Relaxed point defects in MgZr5N6 (C2/m)

Each is one defect in a periodic cell, named by the atoms that it adds and removes. Nearby atoms may have rearranged, and its site needn't be the most stable one. Unless it was free, the lattice is the bulk crystal's, which may come from another functional.

Fe in place of one Zr atom (FeMg6N36Zr29, net moment 3.4 μB), relaxed in PBEsol:
72
Lattice="3.7104 0 -10.4412 -4.5988 -4.8031 -10.4382 -9.1976 0 -20.8764" pbc="T T T"
N -10.116 -4.801 -37.82
Mg -11.929 -4.801 -36.539
Zr -9.156 -3.213 -36.52
N -8.216 -4.802 -35.258
Zr -10.089 -4.801 -33.912
Zr -7.324 -3.236 -33.921
N -11.973 -4.801 -32.591
N -6.434 -4.801 -32.581
N -9.163 -3.216 -32.618
N -6.393 -1.592 -32.616
Mg -8.227 -4.802 -31.278
Zr -11.026 -3.204 -31.312
Zr -5.489 -3.229 -31.284
N -10.066 -4.801 -30.033
N -7.349 -3.189 -30.018
Zr -11.952 -4.801 -28.702
Fe -6.411 -4.787 -28.705
Zr -9.148 -3.253 -28.707
Zr -6.411 -1.6 -28.706
N -8.305 -4.801 -27.363
N -11.02 -3.209 -27.41
N -5.473 -3.189 -27.394
N -8.244 -1.592 -27.41
Mg -10.11 -4.801 -26.092
Mg -4.595 -4.802 -26.134
Zr -7.333 -3.229 -26.128
Zr -4.558 -1.587 -26.082
N -6.389 -4.801 -24.832
N -9.19 -3.215 -24.789
N -3.66 -3.215 -24.794
N -6.429 -1.592 -24.797
Zr -8.266 -4.802 -23.485
Zr -2.734 -4.801 -23.5
Zr -5.499 -3.235 -23.491
Zr -8.267 -1.562 -23.486
Zr -2.725 -1.564 -23.483
N -4.607 -4.802 -22.154
N -7.343 -3.215 -22.182
N -1.794 -3.208 -22.177
N -4.564 -1.584 -22.18
Mg -6.423 -4.801 -20.879
Mg -0.894 -4.801 -20.874
Zr -3.667 -3.214 -20.893
Zr -6.427 -1.595 -20.874
Zr -0.891 -1.571 -20.846
N -8.228 -4.801 -19.608
N -2.706 -4.801 -19.592
N -5.513 -3.208 -19.561
N -8.289 -1.592 -19.561
N -2.751 -1.612 -19.58
Zr -4.581 -4.801 -18.269
Zr -7.385 -3.254 -18.264
Zr -1.812 -3.199 -18.268
Zr -4.549 -1.546 -18.27
N -3.645 -3.208 -16.971
N -6.421 -1.591 -16.972
N -0.875 -1.611 -16.956
N -6.467 -4.801 -16.938
Zr -5.507 -3.205 -15.659
Zr -2.734 -1.571 -15.69
N -4.56 -4.801 -14.38
N -1.831 -3.208 -14.359
N -4.591 -1.585 -14.351
N 0.939 -1.584 -14.356
Zr -0.9 -1.564 -13.053
Zr -3.668 -3.237 -13.047
N -2.745 -1.585 -11.743
Zr 0.933 -1.587 -10.454
N -3.69 -3.208 -9.123
N -0.914 -1.591 -9.122
Zr -2.787 -1.546 -7.825
Zr -0.909 -1.595 -5.221
